Relaxed crystal structures

MnNi (I41/amd), relaxed in r2SCAN:
{"group": "I4_1/amd", "origin": 1, "cell": {"a": 3.589, "c": 7.375}, "sites": [["Mn", "4a", 0, 0, 0], ["Ni", "4b", 0, 0, 0.5]]}

MnNi (P4/nmm), relaxed in r2SCAN:
{"group": "P4/nmm", "origin": 2, "cell": {"a": 3.001, "c": 5.387}, "sites": [["Mn", "2c", 0.25, 0.25, 0.1388], ["Ni", "2c", 0.25, 0.25, 0.6241]]}

MnNi (Pnma), relaxed in r2SCAN:
{"group": "Pnma", "cell": {"a": 4.569, "b": 4.127, "c": 5.057}, "sites": [["Mn", "4c", 0.0989, 0.25, 0.1265], ["Ni", "4c", 0.0779, 0.25, 0.6233]]}
